Relaxed structures from a DFT study of the etch step *TiF + *O + HF(g) + H2O(g) → *TiF-F + *O-H + H2O(g) (HF splitting its H-F bond over TiF and O, with H2O as the proton's relay) on fluorinated anatase TiO2(001), with 4.7 terminal F per nm²

They can include metastable forms and reference structures, such as a clean host or a free molecule. Learned potentials proposed many of the starting structures, and made any amorphous part.

A slab (F13H3O67Ti36), relaxed in r2SCAN+rVV10 with the first 57 atoms held:
119
Lattice="11.3252 0 0 0 11.3252 0 0 0 25" pbc="T T F"
F 3.768 4.335 6.008
F 7.544 4.325 6
F 11.319 4.337 6.009
F 3.769 6.906 6.008
F 7.546 6.896 6.016
F 11.319 6.907 6.008
O 3.77 1.609 6.82
O 7.545 1.607 6.821
O 11.318 1.609 6.819
O 3.769 9.633 6.819
O 7.543 9.63 6.817
O 11.321 9.633 6.818
Ti 3.769 3.296 7.407
Ti 7.544 3.295 7.405
Ti 11.319 3.296 7.407
Ti 3.769 7.946 7.407
Ti 7.545 7.944 7.408
Ti 11.32 7.946 7.406
Ti 3.769 11.283 7.59
Ti 7.544 11.28 7.59
Ti 11.319 11.283 7.589
O 1.882 3.5 7.858
O 5.658 3.503 7.857
O 9.432 3.503 7.857
O 1.882 7.74 7.858
O 5.657 7.74 7.858
O 9.433 7.743 7.859
O 1.882 11.284 7.949
O 5.657 11.283 7.949
O 9.432 11.28 7.949
O 3.77 3.715 9.383
O 7.545 3.715 9.383
O 11.32 3.714 9.383
O 3.77 7.529 9.384
O 7.545 7.529 9.384
O 11.32 7.528 9.384
O 3.769 11.283 9.504
O 7.545 11.282 9.504
O 11.319 11.285 9.504
Ti 1.884 3.74 9.813
Ti 5.659 3.74 9.813
Ti 9.433 3.74 9.813
Ti 1.882 7.504 9.814
Ti 5.657 7.505 9.814
Ti 9.433 7.505 9.813
Ti 1.882 11.285 9.899
Ti 5.657 11.286 9.899
Ti 9.432 11.286 9.899
O 1.883 5.622 10.229
O 5.657 5.622 10.229
O 9.433 5.622 10.229
O 1.882 1.847 10.27
O 5.657 1.847 10.27
O 9.431 1.847 10.27
O 1.881 9.396 10.271
O 5.657 9.396 10.271
O 9.433 9.396 10.272
O 1.898 3.738 11.81
O 5.654 3.74 11.802
O 9.428 3.739 11.806
O 1.884 7.511 11.845
O 9.428 7.509 11.845
O 1.93 11.285 11.849
O 5.662 7.503 11.85
O 5.645 11.289 11.857
O 9.398 11.288 11.854
Ti 1.89 1.873 12.192
Ti 5.654 1.866 12.191
Ti 9.436 1.871 12.192
Ti 1.851 5.632 12.279
Ti 5.651 5.617 12.269
Ti 9.48 5.628 12.276
Ti 1.884 9.379 12.275
Ti 5.644 9.367 12.268
Ti 9.44 9.373 12.278
O 0 1.829 12.566
O 3.778 1.886 12.598
O 7.539 1.893 12.586
O 0 5.566 12.628
O 3.772 5.595 12.697
O 7.546 5.589 12.697
O 3.778 9.419 12.723
O 7.53 9.458 12.696
O 11.319 9.489 12.669
O 1.89 1.789 14.149
O 9.428 1.844 14.142
O 5.665 1.825 14.161
O 5.656 5.375 14.214
O 1.882 5.455 14.234
O 9.445 5.453 14.229
O 1.893 9.523 14.265
O 5.669 9.533 14.271
O 9.397 9.458 14.263
Ti 0.001 1.787 14.463
Ti 3.769 1.839 14.501
Ti 7.548 1.875 14.481
Ti 7.558 5.216 14.633
F 0.024 7.555 14.567
Ti 7.532 9.816 14.645
Ti 3.761 5.19 14.658
Ti 0.013 9.541 14.67
Ti 3.772 9.798 14.708
Ti 0 5.341 14.776
O 11.262 0.03 15.067
O 0.006 3.543 15.05
O 7.61 0.169 15.237
O 3.788 0.165 15.256
O 3.752 3.495 15.254
O 7.564 3.52 15.251
F 3.808 6.246 16.049
F 7.52 6.37 15.954
F 3.78 8.831 16.164
F 7.56 8.967 16.262
F 11.292 5.805 16.47
F 11.18 9.183 16.555
H 9.215 11.085 17.047
H 10.233 9.767 17.136
H 8.562 9.674 17.205
O 9.32 10.249 17.53

A slab (F13H3O67Ti36), relaxed in r2SCAN+rVV10 with the first 57 atoms held:
119
Lattice="11.3252 0 0 0 11.3252 0 0 0 25" pbc="T T F"
F 3.768 4.335 6.008
F 7.544 4.325 6
F 11.319 4.337 6.009
F 3.769 6.906 6.008
F 7.546 6.896 6.016
F 11.319 6.907 6.008
O 3.77 1.609 6.82
O 7.545 1.607 6.821
O 11.318 1.609 6.819
O 3.769 9.633 6.819
O 7.543 9.63 6.817
O 11.321 9.633 6.818
Ti 3.769 3.296 7.407
Ti 7.544 3.295 7.405
Ti 11.319 3.296 7.407
Ti 3.769 7.946 7.407
Ti 7.545 7.944 7.408
Ti 11.32 7.946 7.406
Ti 3.769 11.283 7.59
Ti 7.544 11.28 7.59
Ti 11.319 11.283 7.589
O 1.882 3.5 7.858
O 5.658 3.503 7.857
O 9.432 3.503 7.857
O 1.882 7.74 7.858
O 5.657 7.74 7.858
O 9.433 7.743 7.859
O 1.882 11.284 7.949
O 5.657 11.283 7.949
O 9.432 11.28 7.949
O 3.77 3.715 9.383
O 7.545 3.715 9.383
O 11.32 3.714 9.383
O 3.77 7.529 9.384
O 7.545 7.529 9.384
O 11.32 7.528 9.384
O 3.769 11.283 9.504
O 7.545 11.282 9.504
O 11.319 11.285 9.504
Ti 1.884 3.74 9.813
Ti 5.659 3.74 9.813
Ti 9.433 3.74 9.813
Ti 1.882 7.504 9.814
Ti 5.657 7.505 9.814
Ti 9.433 7.505 9.813
Ti 1.882 11.285 9.899
Ti 5.657 11.286 9.899
Ti 9.432 11.286 9.899
O 1.883 5.622 10.229
O 5.657 5.622 10.229
O 9.433 5.622 10.229
O 1.882 1.847 10.27
O 5.657 1.847 10.27
O 9.431 1.847 10.27
O 1.881 9.396 10.271
O 5.657 9.396 10.271
O 9.433 9.396 10.272
O 1.914 3.745 11.801
O 5.661 3.732 11.81
O 9.394 3.746 11.801
O 1.942 7.497 11.825
O 5.653 7.505 11.845
O 9.376 7.496 11.826
O 1.847 11.285 11.875
O 5.646 11.293 11.852
O 9.468 11.287 11.872
Ti 1.812 1.861 12.226
Ti 5.648 1.862 12.209
Ti 9.497 1.861 12.222
Ti 1.958 5.621 12.224
Ti 5.657 5.63 12.237
Ti 9.366 5.622 12.225
Ti 1.869 9.362 12.288
Ti 5.648 9.385 12.273
Ti 9.447 9.365 12.283
O 7.552 1.842 12.611
O 3.754 1.853 12.616
O 11.317 1.961 12.61
O 11.323 5.601 12.587
O 3.8 5.554 12.653
O 7.521 5.563 12.658
O 11.321 9.31 12.666
O 3.774 9.436 12.711
O 7.529 9.447 12.688
O 5.66 1.823 14.178
O 1.85 1.941 14.203
O 9.45 1.944 14.189
O 5.66 5.516 14.219
O 1.929 5.592 14.181
O 9.398 5.586 14.185
O 9.402 9.445 14.235
O 5.665 9.617 14.25
O 1.896 9.412 14.27
Ti 0.002 5.544 14.438
Ti 3.74 1.866 14.494
Ti 7.55 1.882 14.484
O 0.003 0.036 14.711
Ti 11.308 2.013 14.708
Ti 3.786 5.246 14.67
Ti 7.535 5.256 14.659
Ti 0 9.649 14.689
Ti 3.756 9.808 14.688
Ti 7.542 9.819 14.653
O 0.019 3.846 15.004
F 0.012 7.323 15.039
O 3.704 0.184 15.221
O 3.793 3.56 15.22
O 7.532 3.562 15.213
O 7.675 0.195 15.29
F 3.774 6.23 16.115
F 7.541 6.263 16.09
F 3.838 8.832 16.138
F 7.561 8.879 16.134
F 11.019 9.44 16.525
H 8.809 0.009 16.603
F 11.048 1.796 16.556
H 10.185 0.746 17.027
H 10.116 10.447 17.033
O 9.563 11.286 17.25

A slab (F13HO66Ti36), relaxed in r2SCAN+rVV10 with the first 57 atoms held:
116
Lattice="11.3252 0 0 0 11.3252 0 0 0 25" pbc="T T F"
F 3.768 4.335 6.008
F 7.544 4.325 6
F 11.319 4.337 6.009
F 3.769 6.906 6.008
F 7.546 6.896 6.016
F 11.319 6.907 6.008
O 3.77 1.609 6.82
O 7.545 1.607 6.821
O 11.318 1.609 6.819
O 3.769 9.633 6.819
O 7.543 9.63 6.817
O 11.321 9.633 6.818
Ti 3.769 3.296 7.407
Ti 7.544 3.295 7.405
Ti 11.319 3.296 7.407
Ti 3.769 7.946 7.407
Ti 7.545 7.944 7.408
Ti 11.32 7.946 7.406
Ti 3.769 11.283 7.59
Ti 7.544 11.28 7.59
Ti 11.319 11.283 7.589
O 1.882 3.5 7.858
O 5.658 3.503 7.857
O 9.432 3.503 7.857
O 1.882 7.74 7.858
O 5.657 7.74 7.858
O 9.433 7.743 7.859
O 1.882 11.284 7.949
O 5.657 11.283 7.949
O 9.432 11.28 7.949
O 3.77 3.715 9.383
O 7.545 3.715 9.383
O 11.32 3.714 9.383
O 3.77 7.529 9.384
O 7.545 7.529 9.384
O 11.32 7.528 9.384
O 3.769 11.283 9.504
O 7.545 11.282 9.504
O 11.319 11.285 9.504
Ti 1.884 3.74 9.813
Ti 5.659 3.74 9.813
Ti 9.433 3.74 9.813
Ti 1.882 7.504 9.814
Ti 5.657 7.505 9.814
Ti 9.433 7.505 9.813
Ti 1.882 11.285 9.899
Ti 5.657 11.286 9.899
Ti 9.432 11.286 9.899
O 1.883 5.622 10.229
O 5.657 5.622 10.229
O 9.433 5.622 10.229
O 1.882 1.847 10.27
O 5.657 1.847 10.27
O 9.431 1.847 10.27
O 1.881 9.396 10.271
O 5.657 9.396 10.271
O 9.433 9.396 10.272
O 1.91 3.738 11.808
O 5.657 3.739 11.804
O 9.408 3.739 11.808
O 1.881 7.505 11.846
O 9.436 7.504 11.847
O 1.91 11.289 11.85
O 5.657 7.503 11.854
O 5.657 11.287 11.858
O 9.407 11.29 11.851
Ti 1.894 1.872 12.19
Ti 5.658 1.864 12.195
Ti 9.424 1.872 12.191
Ti 1.855 5.631 12.271
Ti 5.656 5.619 12.274
Ti 9.459 5.631 12.272
Ti 1.869 9.382 12.268
Ti 5.66 9.368 12.289
Ti 9.45 9.382 12.271
O 3.776 1.871 12.598
O 7.541 1.868 12.596
O 11.322 1.87 12.573
O 11.322 5.545 12.634
O 11.322 9.462 12.636
O 3.77 5.592 12.705
O 7.546 5.594 12.704
O 3.766 9.41 12.73
O 7.547 9.412 12.724
O 1.878 1.79 14.147
O 9.438 1.809 14.147
O 5.659 1.844 14.161
O 5.658 5.366 14.223
O 1.871 5.455 14.236
O 9.445 5.458 14.236
O 9.459 9.548 14.255
O 1.851 9.558 14.262
O 5.659 9.587 14.259
Ti 3.772 1.838 14.504
Ti 7.546 1.842 14.502
Ti 11.324 1.883 14.464
F 0.004 7.507 14.494
Ti 3.764 5.187 14.665
Ti 7.554 5.19 14.665
Ti 11.323 5.36 14.747
Ti 0.001 9.377 14.711
Ti 3.771 9.809 14.693
Ti 7.551 9.81 14.69
O 11.321 3.55 15.084
O 11.312 0.126 15.309
O 3.766 0.174 15.264
O 7.564 0.176 15.259
O 3.732 3.495 15.257
O 7.581 3.499 15.259
F 3.797 6.23 16.063
F 7.517 6.239 16.058
F 3.755 8.796 16.113
F 7.563 8.806 16.118
H 11.119 0.03 16.251
F 11.321 5.858 16.427
F 11.268 9.181 16.47

A slab (F13HO66Ti36), relaxed in r2SCAN+rVV10 with the first 57 atoms held:
116
Lattice="11.3252 0 0 0 11.3252 0 0 0 25" pbc="T T F"
F 3.768 4.335 6.008
F 7.544 4.325 6
F 11.319 4.337 6.009
F 3.769 6.906 6.008
F 7.546 6.896 6.016
F 11.319 6.907 6.008
O 3.77 1.609 6.82
O 7.545 1.607 6.821
O 11.318 1.609 6.819
O 3.769 9.633 6.819
O 7.543 9.63 6.817
O 11.321 9.633 6.818
Ti 3.769 3.296 7.407
Ti 7.544 3.295 7.405
Ti 11.319 3.296 7.407
Ti 3.769 7.946 7.407
Ti 7.545 7.944 7.408
Ti 11.32 7.946 7.406
Ti 3.769 11.283 7.59
Ti 7.544 11.28 7.59
Ti 11.319 11.283 7.589
O 1.882 3.5 7.858
O 5.658 3.503 7.857
O 9.432 3.503 7.857
O 1.882 7.74 7.858
O 5.657 7.74 7.858
O 9.433 7.743 7.859
O 1.882 11.284 7.949
O 5.657 11.283 7.949
O 9.432 11.28 7.949
O 3.77 3.715 9.383
O 7.545 3.715 9.383
O 11.32 3.714 9.383
O 3.77 7.529 9.384
O 7.545 7.529 9.384
O 11.32 7.528 9.384
O 3.769 11.283 9.504
O 7.545 11.282 9.504
O 11.319 11.285 9.504
Ti 1.884 3.74 9.813
Ti 5.659 3.74 9.813
Ti 9.433 3.74 9.813
Ti 1.882 7.504 9.814
Ti 5.657 7.505 9.814
Ti 9.433 7.505 9.813
Ti 1.882 11.285 9.899
Ti 5.657 11.286 9.899
Ti 9.432 11.286 9.899
O 1.883 5.622 10.229
O 5.657 5.622 10.229
O 9.433 5.622 10.229
O 1.882 1.847 10.27
O 5.657 1.847 10.27
O 9.431 1.847 10.27
O 1.881 9.396 10.271
O 5.657 9.396 10.271
O 9.433 9.396 10.272
O 1.913 3.739 11.807
O 5.659 3.739 11.804
O 9.403 3.737 11.809
O 1.882 7.504 11.846
O 9.434 7.505 11.846
O 9.405 11.29 11.848
O 5.661 7.503 11.853
O 1.907 11.291 11.851
O 5.664 11.286 11.858
Ti 1.892 1.872 12.192
Ti 5.658 1.868 12.195
Ti 9.422 1.871 12.188
Ti 1.859 5.631 12.271
Ti 5.663 5.622 12.274
Ti 9.463 5.631 12.271
Ti 1.868 9.381 12.271
Ti 5.66 9.372 12.289
Ti 9.453 9.382 12.267
O 3.776 1.868 12.596
O 7.541 1.872 12.6
O 11.318 1.879 12.569
O 11.32 5.546 12.63
O 11.319 9.456 12.631
O 3.771 5.595 12.706
O 7.545 5.594 12.704
O 3.77 9.415 12.722
O 7.552 9.41 12.734
O 1.877 1.815 14.147
O 9.44 1.767 14.147
O 5.657 1.843 14.162
O 5.66 5.365 14.224
O 1.871 5.46 14.235
O 9.443 5.459 14.234
O 1.857 9.549 14.251
O 5.656 9.591 14.259
O 9.47 9.577 14.265
Ti 3.769 1.843 14.501
Ti 7.543 1.832 14.506
Ti 11.312 1.887 14.459
F 11.3 7.508 14.488
Ti 3.764 5.191 14.664
Ti 7.554 5.185 14.665
Ti 11.32 5.364 14.747
Ti 11.312 9.38 14.715
Ti 3.764 9.81 14.688
Ti 7.545 9.808 14.693
O 11.316 3.554 15.079
O 0.026 0.126 15.307
O 3.741 0.177 15.261
O 7.543 0.171 15.27
O 3.737 3.499 15.257
O 7.591 3.49 15.252
F 3.799 6.242 16.056
F 7.521 6.218 16.069
F 3.751 8.809 16.117
F 7.566 8.781 16.103
H 0.469 0.045 16.163
F 11.324 5.862 16.426
F 0.101 9.169 16.465

A slab (F13HO66Ti36), relaxed in r2SCAN+rVV10 with the first 57 atoms held:
116
Lattice="11.3252 0 0 0 11.3252 0 0 0 25" pbc="T T F"
F 3.768 4.335 6.008
F 7.544 4.325 6
F 11.319 4.337 6.009
F 3.769 6.906 6.008
F 7.546 6.896 6.016
F 11.319 6.907 6.008
O 3.77 1.609 6.82
O 7.545 1.607 6.821
O 11.318 1.609 6.819
O 3.769 9.633 6.819
O 7.543 9.63 6.817
O 11.321 9.633 6.818
Ti 3.769 3.296 7.407
Ti 7.544 3.295 7.405
Ti 11.319 3.296 7.407
Ti 3.769 7.946 7.407
Ti 7.545 7.944 7.408
Ti 11.32 7.946 7.406
Ti 3.769 11.283 7.59
Ti 7.544 11.28 7.59
Ti 11.319 11.283 7.589
O 1.882 3.5 7.858
O 5.658 3.503 7.857
O 9.432 3.503 7.857
O 1.882 7.74 7.858
O 5.657 7.74 7.858
O 9.433 7.743 7.859
O 1.882 11.284 7.949
O 5.657 11.283 7.949
O 9.432 11.28 7.949
O 3.77 3.715 9.383
O 7.545 3.715 9.383
O 11.32 3.714 9.383
O 3.77 7.529 9.384
O 7.545 7.529 9.384
O 11.32 7.528 9.384
O 3.769 11.283 9.504
O 7.545 11.282 9.504
O 11.319 11.285 9.504
Ti 1.884 3.74 9.813
Ti 5.659 3.74 9.813
Ti 9.433 3.74 9.813
Ti 1.882 7.504 9.814
Ti 5.657 7.505 9.814
Ti 9.433 7.505 9.813
Ti 1.882 11.285 9.899
Ti 5.657 11.286 9.899
Ti 9.432 11.286 9.899
O 1.883 5.622 10.229
O 5.657 5.622 10.229
O 9.433 5.622 10.229
O 1.882 1.847 10.27
O 5.657 1.847 10.27
O 9.431 1.847 10.27
O 1.881 9.396 10.271
O 5.657 9.396 10.271
O 9.433 9.396 10.272
O 1.908 3.738 11.808
O 5.657 3.739 11.804
O 9.407 3.738 11.807
O 1.879 7.505 11.846
O 9.435 7.505 11.847
O 5.657 7.503 11.853
O 1.91 11.289 11.85
O 5.658 11.286 11.858
O 9.403 11.29 11.85
Ti 1.891 1.872 12.191
Ti 5.657 1.867 12.195
Ti 9.421 1.871 12.191
Ti 1.855 5.631 12.272
Ti 5.657 5.622 12.273
Ti 9.46 5.63 12.271
Ti 1.868 9.382 12.27
Ti 5.658 9.371 12.289
Ti 9.447 9.381 12.27
O 3.774 1.87 12.596
O 7.539 1.872 12.597
O 11.319 1.868 12.574
O 11.319 5.547 12.633
O 11.319 9.462 12.636
O 3.769 5.594 12.705
O 7.545 5.594 12.705
O 3.767 9.413 12.727
O 7.547 9.412 12.728
O 1.877 1.804 14.146
O 9.436 1.799 14.146
O 5.657 1.846 14.16
O 5.657 5.369 14.223
O 1.87 5.457 14.235
O 9.444 5.455 14.235
O 1.853 9.551 14.257
O 5.657 9.587 14.26
O 9.462 9.554 14.26
Ti 3.77 1.84 14.502
Ti 7.544 1.841 14.502
Ti 11.319 1.881 14.465
F 11.316 7.508 14.496
Ti 3.762 5.189 14.664
Ti 7.552 5.19 14.663
Ti 11.319 5.358 14.747
Ti 11.319 9.376 14.711
Ti 3.767 9.808 14.691
Ti 7.547 9.81 14.693
O 11.32 3.548 15.084
O 11.321 0.128 15.311
O 3.755 0.175 15.26
O 7.555 0.176 15.261
O 3.734 3.497 15.256
O 7.58 3.498 15.256
F 3.795 6.235 16.06
F 7.519 6.239 16.056
F 3.75 8.802 16.117
F 7.561 8.805 16.119
H 0.065 0.027 16.27
F 11.318 5.856 16.427
F 0.017 9.186 16.473
